Relaxed surfaces of Sc3AlO6 (R-3)

Miller indices refer to the conventional cell with roughly a = 8.7 Å, c = 10.1 Å. A slab's termination, or an adsorbate's site, needn't be the most stable one. Unless it was free, the lattice is the bulk crystal's, which may come from another functional.

A (11-23) slab (12 Al, 72 O and 36 Sc atoms), relaxed in RPBE:
120
Lattice="12.2636 0 0 0.1937 13.882 0 0 0 23.013" pbc="T T F"
O 1.425 12.037 7.391
O 4.787 12.958 7.702
O 9.365 10.345 7.842
Al 3.201 12.215 7.842
O 3.414 10.456 7.944
O 5.968 8.57 8.035
O 12.126 8.613 8.015
O 11.544 4.646 8.242
O 5.381 4.69 8.197
O 4.036 2.537 8.406
O 9.564 6.522 8.372
O 3.417 6.584 8.371
Sc 7.59 9.755 8.401
Sc 1.402 9.885 8.351
O 10.184 2.443 8.451
Sc 9.508 4.489 8.534
Sc 3.343 4.566 8.528
Sc 5.519 6.706 8.639
Sc 11.65 6.723 8.63
Al 11.941 2.938 8.878
Al 5.786 3.014 8.875
O 7.68 3.435 9.013
Sc 0.538 12.933 8.958
Sc 6.281 13.064 8.987
O 0.32 1.144 9.072
O 1.571 3.439 9.055
Sc 8.549 1.438 9.207
Sc 2.509 1.533 9.196
Sc 10.582 9.663 9.162
O 6.318 1.243 9.252
Sc 4.544 9.595 9.319
O 2.571 13.182 9.347
O 8.456 13.273 9.264
O 0.158 10.91 9.603
O 6.324 10.919 9.564
O 8.577 8.838 9.87
O 2.459 8.932 9.864
O 1.009 6.438 9.982
O 7.145 6.378 9.989
Al 9.011 6.99 10.135
Al 2.847 7.078 10.125
O 4.717 7.645 10.385
O 10.845 7.642 10.364
O 3.263 5.142 10.55
O 9.423 5.084 10.551
O 11.789 3.2 10.726
O 5.608 3.291 10.71
O 11.573 13.06 10.83
Sc 1.234 4.513 10.916
Sc 7.387 4.465 10.919
O 5.435 13.087 10.922
O 9.348 1.182 11.025
O 3.214 1.252 11.027
Sc 9.38 12.825 11.041
O 4.133 10.8 11.118
O 10.22 10.787 11.079
Sc 3.322 12.817 11.243
Sc 11.539 1.197 11.34
Sc 5.409 1.287 11.318
Al 5.938 11.264 11.507
Al 12.07 11.264 11.507
Sc 0.144 7.45 11.673
Sc 6.273 7.36 11.695
Sc 8.555 9.712 11.77
O 1.656 11.742 11.934
O 7.743 11.729 11.895
O 8.469 7.395 11.986
O 2.334 7.465 11.988
Sc 2.496 9.703 11.972
Sc 10.449 4.134 12.097
Sc 4.295 4.182 12.094
O 6.442 9.442 12.091
O 0.303 9.469 12.183
O 6.074 5.356 12.303
O 12.157 5.447 12.287
O 8.42 3.505 12.463
O 2.26 3.562 12.462
O 0.838 1.005 12.649
O 6.965 1.002 12.628
Al 8.836 1.569 12.888
Al 2.672 1.657 12.878
O 10.673 2.209 13.031
O 4.537 2.269 13.024
O 9.417 13.596 13.149
O 3.3 13.691 13.143
O 5.552 11.61 13.45
O 11.718 11.619 13.41
O 3.42 9.256 13.749
O 9.305 9.347 13.666
Sc 7.332 12.934 13.694
Sc 9.173 7.114 13.817
Sc 3.134 7.209 13.806
O 5.365 7.404 13.761
O 11.363 7.503 13.941
Sc 1.294 12.866 13.851
O 4.003 5.212 14
O 10.111 5.208 13.958
Sc 5.596 9.464 14.026
Al 5.897 5.633 14.138
Al 12.005 5.709 14.135
Sc 11.339 9.596 14.055
Sc 0.032 1.924 14.383
Sc 6.163 1.941 14.374
Sc 8.34 4.081 14.485
Sc 2.175 4.158 14.479
O 2.118 2.124 14.641
O 8.265 2.063 14.642
O 7.647 6.11 14.607
O 1.499 6.204 14.562
Sc 4.287 12.774 14.612
Sc 10.474 12.644 14.662
O 0.138 4.001 14.771
O 6.301 3.957 14.816
O 11.821 0.034 14.998
O 5.714 0.077 14.978
O 8.462 12.073 15.069
Al 8.675 10.314 15.171
O 2.511 12.184 15.171
O 7.089 9.571 15.311
O 10.451 10.492 15.622

A (11-23) slab with H added as an adsorbate (12 Al, 1 H, 72 O and 36 Sc atoms), relaxed in RPBE with the first 73 atoms held:
121
Lattice="12.2636 0 0 0.1937 13.882 0 0 0 23.013" pbc="T T F"
O 1.425 12.037 6.141
O 4.787 12.958 6.452
O 9.365 10.345 6.592
Al 3.201 12.215 6.592
O 3.414 10.456 6.694
O 5.968 8.57 6.785
O 12.126 8.613 6.765
O 5.381 4.69 6.947
O 11.544 4.646 6.992
O 9.564 6.522 7.122
O 3.417 6.584 7.121
Sc 1.402 9.885 7.101
O 10.184 2.443 7.201
O 4.036 2.537 7.156
Sc 7.59 9.755 7.151
Sc 9.508 4.489 7.284
Sc 3.343 4.566 7.278
Sc 5.519 6.706 7.389
Sc 11.65 6.723 7.38
Al 11.941 2.938 7.628
Al 5.786 3.014 7.625
Sc 0.538 12.933 7.708
Sc 6.281 13.064 7.737
O 0.32 1.144 7.822
O 1.571 3.439 7.805
O 7.68 3.435 7.763
Sc 2.509 1.533 7.946
Sc 10.582 9.663 7.912
O 6.318 1.243 8.002
Sc 8.549 1.438 7.957
O 8.456 13.273 8.014
Sc 4.544 9.595 8.069
O 2.571 13.182 8.097
O 6.324 10.919 8.314
O 0.158 10.91 8.353
O 8.577 8.838 8.62
O 2.459 8.932 8.614
O 1.009 6.438 8.732
O 7.145 6.378 8.739
Al 9.011 6.99 8.885
Al 2.847 7.078 8.875
O 4.717 7.645 9.135
O 10.845 7.642 9.114
O 3.263 5.142 9.3
O 9.423 5.084 9.301
O 11.789 3.2 9.476
O 5.608 3.291 9.46
O 11.573 13.06 9.58
Sc 1.234 4.513 9.666
Sc 7.387 4.465 9.669
O 5.435 13.087 9.672
O 9.348 1.182 9.775
O 3.214 1.252 9.777
O 10.22 10.787 9.829
Sc 9.38 12.825 9.791
O 4.133 10.8 9.868
Sc 3.322 12.817 9.993
Sc 11.539 1.197 10.09
Sc 5.409 1.287 10.068
Al 5.938 11.264 10.257
Al 12.07 11.264 10.257
Sc 0.144 7.45 10.423
Sc 6.273 7.36 10.445
Sc 8.555 9.712 10.52
O 7.743 11.729 10.645
O 8.469 7.395 10.736
O 2.334 7.465 10.738
Sc 2.496 9.703 10.722
O 1.656 11.742 10.684
Sc 10.449 4.134 10.847
Sc 4.295 4.182 10.844
O 6.442 9.442 10.841
O 0.303 9.469 10.933
O 12.161 5.44 11.043
O 6.072 5.355 11.056
O 2.263 3.543 11.213
O 8.429 3.499 11.218
O 0.841 0.955 11.41
O 6.972 1.005 11.38
Al 8.841 1.576 11.635
Al 2.687 1.653 11.637
O 4.539 2.248 11.786
O 10.688 2.2 11.786
O 9.422 13.594 11.901
O 3.276 13.647 11.953
O 11.74 11.655 12.144
O 5.561 11.636 12.189
O 9.295 9.343 12.432
Sc 7.378 12.939 12.414
O 5.357 7.405 12.529
O 3.408 9.278 12.513
Sc 1.205 12.947 12.488
Sc 9.181 7.111 12.569
Sc 3.137 7.21 12.558
O 10.121 5.203 12.725
O 11.371 7.503 12.679
O 4.003 5.208 12.751
Sc 5.595 9.458 12.791
Sc 11.335 9.582 12.769
Al 5.897 5.631 12.89
Al 12.006 5.705 12.888
Sc 6.182 1.956 13.123
Sc 0.033 1.945 13.152
Sc 8.352 4.092 13.246
Sc 2.182 4.164 13.233
O 1.502 6.195 13.311
O 2.111 2.115 13.39
O 8.269 2.06 13.393
O 7.645 6.099 13.352
Sc 10.469 12.624 13.429
Sc 4.396 12.788 13.365
O 0.142 3.998 13.54
O 6.299 3.951 13.568
O 11.842 0.015 13.749
O 5.729 0.068 13.739
O 8.458 12.078 13.822
Al 8.676 10.314 13.93
O 7.077 9.596 14.085
O 2.467 12.219 14.061
O 10.468 10.544 14.35
H 2.109 11.898 14.9

A (11-23) slab with H added as an adsorbate (12 Al, 1 H, 72 O and 36 Sc atoms, net moment 1 μB), relaxed in RPBE with the first 73 atoms held:
121
Lattice="12.2636 0 0 0.1937 13.882 0 0 0 23.013" pbc="T T F"
O 1.425 12.037 6.141
O 4.787 12.958 6.452
O 9.365 10.345 6.592
Al 3.201 12.215 6.592
O 3.414 10.456 6.694
O 5.968 8.57 6.785
O 12.126 8.613 6.765
O 5.381 4.69 6.947
O 11.544 4.646 6.992
O 9.564 6.522 7.122
O 3.417 6.584 7.121
Sc 1.402 9.885 7.101
O 10.184 2.443 7.201
O 4.036 2.537 7.156
Sc 7.59 9.755 7.151
Sc 9.508 4.489 7.284
Sc 3.343 4.566 7.278
Sc 5.519 6.706 7.389
Sc 11.65 6.723 7.38
Al 11.941 2.938 7.628
Al 5.786 3.014 7.625
Sc 0.538 12.933 7.708
Sc 6.281 13.064 7.737
O 0.32 1.144 7.822
O 1.571 3.439 7.805
O 7.68 3.435 7.763
Sc 2.509 1.533 7.946
Sc 10.582 9.663 7.912
O 6.318 1.243 8.002
Sc 8.549 1.438 7.957
O 8.456 13.273 8.014
Sc 4.544 9.595 8.069
O 2.571 13.182 8.097
O 6.324 10.919 8.314
O 0.158 10.91 8.353
O 8.577 8.838 8.62
O 2.459 8.932 8.614
O 1.009 6.438 8.732
O 7.145 6.378 8.739
Al 9.011 6.99 8.885
Al 2.847 7.078 8.875
O 4.717 7.645 9.135
O 10.845 7.642 9.114
O 3.263 5.142 9.3
O 9.423 5.084 9.301
O 11.789 3.2 9.476
O 5.608 3.291 9.46
O 11.573 13.06 9.58
Sc 1.234 4.513 9.666
Sc 7.387 4.465 9.669
O 5.435 13.087 9.672
O 9.348 1.182 9.775
O 3.214 1.252 9.777
O 10.22 10.787 9.829
Sc 9.38 12.825 9.791
O 4.133 10.8 9.868
Sc 3.322 12.817 9.993
Sc 11.539 1.197 10.09
Sc 5.409 1.287 10.068
Al 5.938 11.264 10.257
Al 12.07 11.264 10.257
Sc 0.144 7.45 10.423
Sc 6.273 7.36 10.445
Sc 8.555 9.712 10.52
O 7.743 11.729 10.645
O 8.469 7.395 10.736
O 2.334 7.465 10.738
Sc 2.496 9.703 10.722
O 1.656 11.742 10.684
Sc 10.449 4.134 10.847
Sc 4.295 4.182 10.844
O 6.442 9.442 10.841
O 0.303 9.469 10.933
O 12.157 5.444 11.039
O 6.068 5.358 11.056
O 2.257 3.544 11.208
O 8.424 3.501 11.21
O 0.838 0.964 11.406
O 6.972 1.005 11.377
Al 8.837 1.573 11.636
Al 2.696 1.623 11.654
O 4.536 2.239 11.784
O 10.684 2.207 11.778
O 9.431 13.598 11.897
O 3.259 13.614 11.957
O 5.607 11.642 12.143
O 11.746 11.652 12.142
O 9.364 9.359 12.391
Sc 7.366 12.925 12.42
O 3.341 9.27 12.501
Sc 1.224 12.943 12.484
Sc 9.154 7.13 12.576
Sc 3.134 7.233 12.561
O 5.32 7.406 12.556
O 3.992 5.187 12.741
O 10.104 5.218 12.708
O 11.371 7.501 12.695
Sc 11.371 9.578 12.775
Al 5.876 5.64 12.893
Al 12 5.709 12.887
Sc 5.604 9.516 12.893
Sc 0.03 1.95 13.145
Sc 6.171 1.928 13.128
Sc 8.329 4.089 13.227
Sc 2.176 4.168 13.214
O 7.634 6.101 13.348
O 1.495 6.191 13.317
O 2.103 2.12 13.39
O 8.269 2.063 13.391
Sc 10.477 12.633 13.41
Sc 4.421 12.663 13.428
O 0.124 3.999 13.528
O 6.291 3.946 13.556
O 5.747 0.039 13.729
O 11.831 0.032 13.729
O 8.489 12.049 13.806
Al 8.736 10.295 13.916
O 2.396 12.226 14.049
O 7.211 9.467 14.057
O 10.516 10.51 14.356
H 2.154 11.646 14.782
